Relaxed crystal structures

MgSiCO5 (Pmmn), relaxed in r2SCAN+rVV10:
{"group": "Pmmn", "origin": 2, "cell": {"a": 2.885, "b": 5.219, "c": 13.96}, "sites": [["Mg", "2a", 0.25, 0.25, 0.0508], ["Si", "2a", 0.25, 0.25, 0.8435], ["C", "2a", 0.25, 0.25, 0.5946], ["O", "2b", 0.25, 0.75, 0.2161], ["O", "4e", 0.25, 0.0058, 0.9153], ["O", "4e", 0.25, 0.0276, 0.5954]]}

MgSiCO5 (P21), relaxed in r2SCAN+rVV10:
{"group": "P2_1", "cell": {"a": 5.701, "b": 4.761, "c": 6.8, "beta": 101.23}, "sites": [["Mg", "2a", 0.7469, 0.5, 0.0146], ["C", "2a", 0.8985, 0.0015, 0.2497], ["Si", "2a", 0.571, 0.7605, 0.3823], ["O", "2a", 0.9773, 0.8591, 0.1168], ["O", "2a", 0.8573, 0.2569, 0.2423], ["O", "2a", 0.853, 0.8574, 0.4064], ["O", "2a", 0.4848, 0.7037, 0.1466], ["O", "2a", 0.4171, 1.0198, 0.4484]]}

MgSiCO5 (P21), relaxed in r2SCAN+rVV10:
{"group": "P2_1", "cell": {"a": 5.514, "b": 4.708, "c": 32.125, "beta": 95.4}, "sites": [["Mg", "2a", 0.7503, 0.0018, -0.0002], ["Mg", "2a", 0.1537, 0.5041, 0.1104], ["Mg", "2a", 0.6551, 0, 0.1099], ["Mg", "2a", 0.5562, -0.0335, 0.2185], ["Mg", "2a", 0.0566, 0.5212, 0.2219], ["C", "2a", 0.2013, 0.002, 0.0551], ["C", "2a", 0.7025, 0.5014, 0.0551], ["C", "2a", 0.6025, 0.492, 0.1644], ["C", "2a", 0.1081, 0.0097, 0.1666], ["C", "2a", 0.9905, 0.0537, 0.2719], ["Si", "2a", 0.3729, 0.7253, 0.3017], ["Si", "2a", 0.1053, 0.486, 0.3715], ["Si", "2a", 0.7622, -0.0169, 0.3644], ["Si", "2a", 0.4678, 0.1728, 0.4339], ["Si", "2a", 0.1696, -0.0165, 0.5041], ["O", "2a", 0.2012, 0.2748, 0.0551], ["O", "2a", 0.0898, 0.8645, 0.0244], ["O", "2a", 0.3127, 0.8642, 0.0857], ["O", "2a", 0.7029, 0.2286, 0.0551], ["O", "2a", 0.5903, 0.6393, 0.0246], ["O", "2a", 0.8147, 0.639, 0.0857], ["O", "2a", 0.6054, 0.7667, 0.1639], ["O", "2a", 0.4902, 0.3571, 0.1336], ["O", "2a", 0.7094, 0.3583, 0.1952], ["O", "2a", 0.1105, 0.7362, 0.1666], ["O", "2a", 0.9952, 0.1447, 0.1359], ["O", "2a", 0.2206, 0.1479, 0.1973], ["O", "2a", 0.8906, 0.8702, 0.2461], ["O", "2a", 0.9378, 0.3098, 0.2703], ["O", "2a", 0.1543, 0.9705, 0.3019], ["O", "2a", 0.3836, 0.6539, 0.2531], ["O", "2a", 0.2974, 0.4975, 0.336], ["O", "2a", 0.6254, 0.877, 0.3201], ["O", "2a", 0.9981, 0.7963, 0.3803], ["O", "2a", 0.865, 0.2984, 0.3582], ["O", "2a", 0.2488, 0.373, 0.4143], ["O", "2a", 0.5631, -0.0281, 0.3981], ["O", "2a", 0.3646, -0.0218, 0.4696], ["O", "2a", 0.6951, 0.365, 0.4528], ["O", "2a", 0.07, 0.2997, 0.5115]]}

MgSiCO5 (P1), relaxed in r2SCAN+rVV10:
{"group": "P1", "cell": {"a": 5.962, "b": 4.72, "c": 6.7, "alpha": 84.7, "beta": 101.16, "gamma": 96.4}, "sites": [["Mg", "1a", 0.97, 0.04, 0.99], ["Mg", "1a", 0.3942, 0.5799, -0.0251], ["C", "1a", 0.3912, 0.0233, 0.2382], ["C", "1a", 0.8776, 0.4986, 0.2395], ["Si", "1a", 0.5986, -0.0038, 0.6299], ["Si", "1a", -0.0906, 0.5419, 0.6518], ["O", "1a", 0.4159, 0.287, 0.2092], ["O", "1a", 0.2516, 0.8587, 0.1202], ["O", "1a", 0.5128, 0.8904, 0.3976], ["O", "1a", 0.9062, 0.248, 0.2156], ["O", "1a", 0.7729, 0.668, 0.1017], ["O", "1a", -0.0312, 0.6047, 0.4206], ["O", "1a", 0.8495, 0.8565, 0.7085], ["O", "1a", 0.6675, 0.3384, 0.6318], ["O", "1a", 0.4279, -0.1105, 0.7747], ["O", "1a", 0.09, 0.4035, 0.8303]]}

MgSiCO5 (P1), relaxed in r2SCAN+rVV10:
{"group": "P1", "cell": {"a": 4.852, "b": 4.837, "c": 10.147, "alpha": 72.16, "beta": 97.66, "gamma": 120.44}, "sites": [["Mg", "1a", 0.982, 0.964, 0.043], ["Mg", "1a", 0.6339, 0.1558, 0.2608], ["C", "1a", 0.3049, 0.5741, 0.1259], ["C", "1a", 0.9808, 0.7611, 0.3764], ["Si", "1a", 0.619, 0.6324, 0.5818], ["Si", "1a", -0.0503, 0.214, 0.6955], ["O", "1a", 0.5572, 0.5532, 0.1223], ["O", "1a", 0.3325, 0.8531, 0.1259], ["O", "1a", 0.0253, 0.3183, 0.1266], ["O", "1a", 0.2471, 0.0149, 0.3661], ["O", "1a", 0.9153, 0.4951, 0.3562], ["O", "1a", 0.7245, 0.7871, 0.4101], ["O", "1a", 0.6499, 0.9238, 0.636], ["O", "1a", 0.2584, 0.3362, 0.5996], ["O", "1a", 0.875, 0.5225, 0.654], ["O", "1a", 1.0022, 0.1013, 0.8542]]}

MgSiCO5 (P1), relaxed in r2SCAN+rVV10:
{"group": "P1", "cell": {"a": 4.682, "b": 4.713, "c": 45.562, "alpha": 92.37, "beta": 91.11, "gamma": 119.76}, "sites": [["Mg", "1a", 0.002, 0.002, 0.0076], ["Mg", "1a", 0.6884, 0.3563, 0.0589], ["Mg", "1a", 0.3849, 0.7222, 0.1127], ["Mg", "1a", 0.079, 0.0885, 0.1665], ["Mg", "1a", 0.7725, 0.4553, 0.2203], ["Mg", "1a", 0.4663, 0.8221, 0.274], ["Mg", "1a", 0.1598, 0.1889, 0.3278], ["Mg", "1a", 0.8535, 0.5556, 0.3815], ["Mg", "1a", 0.5466, 0.9219, 0.4353], ["Mg", "1a", 0.2427, 0.2887, 0.4883], ["C", "1a", 0.3462, 0.6687, 0.0311], ["C", "1a", 0.0384, 0.0386, 0.0856], ["C", "1a", 0.7318, 0.4046, 0.1392], ["C", "1a", 0.4255, 0.7715, 0.193], ["C", "1a", 0.1193, 0.1383, 0.2468], ["C", "1a", 0.8128, 0.5052, 0.3005], ["C", "1a", 0.5065, 0.872, 0.3543], ["C", "1a", 0.2, 0.2387, 0.408], ["C", "1a", 0.8926, 0.605, 0.4619], ["C", "1a", 0.6135, 0.9726, 0.516], ["Si", "1a", 0.2657, 1.0048, 0.5587], ["Si", "1a", 0.6083, 0.6724, 0.5832], ["Si", "1a", 0.58, 0.6717, 0.651], ["Si", "1a", 0.9183, 0.3396, 0.6747], ["Si", "1a", 0.9243, 0.3198, 0.7416], ["Si", "1a", 0.2637, 0.9875, 0.7654], ["Si", "1a", 0.2753, 0.9755, 0.8325], ["Si", "1a", 0.6136, 0.643, 0.8563], ["Si", "1a", 0.5878, 0.6312, 0.9225], ["Si", "1a", 0.9294, 1.2991, 0.9462], ["O", "1a", 0.6163, 0.6579, 0.0295], ["O", "1a", 0.3571, 0.9468, 0.029], ["O", "1a", 0.0786, 0.4088, 0.0355], ["O", "1a", 0.7618, 0.036, 0.0851], ["O", "1a", 0.0402, 0.7665, 0.0853], ["O", "1a", 0.3126, 0.3109, 0.0861], ["O", "1a", 1.0061, 0.4034, 0.1391], ["O", "1a", 0.7323, 0.678, 0.1391], ["O", "1a", 0.4581, 0.1322, 0.1393], ["O", "1a", 0.15, 0.7704, 0.1929], ["O", "1a", 0.4273, 0.4992, 0.193], ["O", "1a", 0.6985, 1.0447, 0.193], ["O", "1a", 0.3936, 0.1372, 0.2467], ["O", "1a", 0.1195, 0.4116, 0.2467], ["O", "1a", 0.8452, 0.8661, 0.2467], ["O", "1a", 0.5373, 0.5041, 0.3005], ["O", "1a", 0.8146, 0.2329, 0.3005], ["O", "1a", 0.0857, 0.7784, 0.3005], ["O", "1a", 0.7809, 0.8709, 0.3542], ["O", "1a", 0.5068, 0.1453, 0.3542], ["O", "1a", 0.2325, 0.5997, 0.3543], ["O", "1a", 0.9247, 0.2381, 0.408], ["O", "1a", 0.2017, 0.9664, 0.4079], ["O", "1a", 0.4729, 0.512, 0.408], ["O", "1a", 0.1687, 0.6083, 0.462], ["O", "1a", 0.892, 0.8773, 0.4615], ["O", "1a", 0.6194, 0.3309, 0.4617], ["O", "1a", 0.8771, 0.2284, 0.5137], ["O", "1a", 0.5534, 0.6865, 0.513], ["O", "1a", 0.3454, 1.0194, 0.5232], ["O", "1a", 0.2846, 0.3369, 0.5714], ["O", "1a", 0.9116, 0.7046, 0.5646], ["O", "1a", 0.5473, 0.9712, 0.5764], ["O", "1a", 0.6894, 0.6769, 0.6176], ["O", "1a", 0.5939, 1.0071, 0.6623], ["O", "1a", 0.2051, 0.3838, 0.653], ["O", "1a", 0.8316, 0.6289, 0.6725], ["O", "1a", 1.0297, 0.3283, 0.708], ["O", "1a", 0.9383, 0.6541, 0.7534], ["O", "1a", 0.5502, 1.0301, 0.7437], ["O", "1a", 0.1785, 1.2773, 0.7628], ["O", "1a", 0.3767, 0.9805, 0.7987], ["O", "1a", 0.2893, 0.3104, 0.844], ["O", "1a", 0.9027, 0.6847, 0.8351], ["O", "1a", 0.5317, 0.9347, 0.8535], ["O", "1a", 0.7189, 0.6339, 0.8899], ["O", "1a", 0.8242, 0.5821, 0.946], ["O", "1a", 0.2056, 0.355, 0.9225], ["O", "1a", 0.6019, -0.0316, 0.9333], ["O", "1a", 0.0472, 0.281, 0.9785]]}

MgSiCO5 (C2), relaxed in r2SCAN+rVV10:
{"group": "C2", "cell": {"a": 52.148, "b": 4.73, "c": 7.09, "beta": 85.38}, "sites": [["Mg", "4c", 0.0003, 0.0018, 0.2517], ["Mg", "4c", 0.053, 0.5, 0.6234], ["Mg", "4c", 0.0522, 0.5009, 0.122], ["Mg", "4c", 0.1039, 0.0118, 1.0017], ["Mg", "4c", 0.1085, 0.0009, 0.4831], ["C", "2a", 0, 0.5014, 0], ["C", "2b", 0, 0.5004, 0.5], ["C", "4c", 0.053, -0.0007, 0.3774], ["C", "4c", 0.0523, 0.0013, 0.8698], ["C", "4c", 0.1088, 0.489, 0.7511], ["C", "4c", 0.1024, 0.5119, 0.2462], ["Si", "4c", 0.1524, 0.4599, 0.9397], ["Si", "4c", 0.1585, 0.9651, 0.2134], ["Si", "4c", 0.199, 0.5636, 0.6589], ["Si", "4c", 0.2063, 0.0656, 0.3962], ["Si", "4c", 0.2463, 0.4442, 0.8756], ["O", "2a", 0, 0.2293, 0], ["O", "2b", 0, 0.7724, 0.5], ["O", "4c", 0.0148, 0.6384, 0.1038], ["O", "4c", 0.0148, 0.3636, 0.6041], ["O", "4c", 0.0528, 0.7261, 0.3766], ["O", "4c", 0.0526, 0.2735, 0.8688], ["O", "4c", 0.0677, 0.1333, 0.4826], ["O", "4c", 0.067, 0.8652, 0.9742], ["O", "4c", 0.0382, 0.1358, 0.2722], ["O", "4c", 0.0375, 0.8634, 0.7669], ["O", "4c", 0.109, 0.2211, 0.7459], ["O", "4c", 0.1027, 0.7857, 0.2347], ["O", "4c", 0.1254, 0.6174, 0.8601], ["O", "4c", 0.1137, 0.3863, 0.3678], ["O", "4c", 0.0938, 0.6461, 0.6695], ["O", "4c", 0.0896, 0.3743, 0.1237], ["O", "4c", 0.1441, 0.1605, 0.0436], ["O", "4c", 0.1614, 0.6684, 0.0951], ["O", "4c", 0.1719, 0.4364, 0.7552], ["O", "4c", 0.1878, 0.0804, 0.2227], ["O", "4c", 0.1444, 0.9424, 0.4143], ["O", "4c", 0.1956, 0.8773, 0.577], ["O", "4c", 0.2095, 0.3789, 0.4789], ["O", "4c", 0.2188, 0.5608, 0.8223], ["O", "4c", 0.234, -0.0472, 0.3119], ["O", "4c", 0.2434, 0.1244, 0.9521]]}

MgSiCO5 (Pc), relaxed in r2SCAN+rVV10:
{"group": "Pc", "cell": {"a": 13.052, "b": 4.657, "c": 5.452, "beta": 99.41}, "sites": [["Mg", "2a", 0, 0.2141, 0], ["Mg", "2a", 0.2744, 0.2507, 0.9393], ["Si", "2a", 0.6076, 0.3264, 0.5387], ["Si", "2a", 0.8315, 0.3027, 0.6169], ["C", "2a", 0.1344, 0.2629, 0.4667], ["C", "2a", 0.4143, 0.2381, 0.4], ["O", "2a", 0.0566, 0.3994, 0.3461], ["O", "2a", 0.1368, 0.0133, 0.9612], ["O", "2a", 0.2103, 0.4003, 0.5933], ["O", "2a", 0.3422, 0.0834, 0.2791], ["O", "2a", 0.4048, 0.4928, 0.4569], ["O", "2a", 0.5072, 0.1089, 0.4608], ["O", "2a", 0.6043, 0.4543, 0.81], ["O", "2a", 0.7167, 0.1551, 0.5584], ["O", "2a", 0.8435, 0.47, 0.8918], ["O", "2a", 0.9262, 0.0869, 0.6634]]}
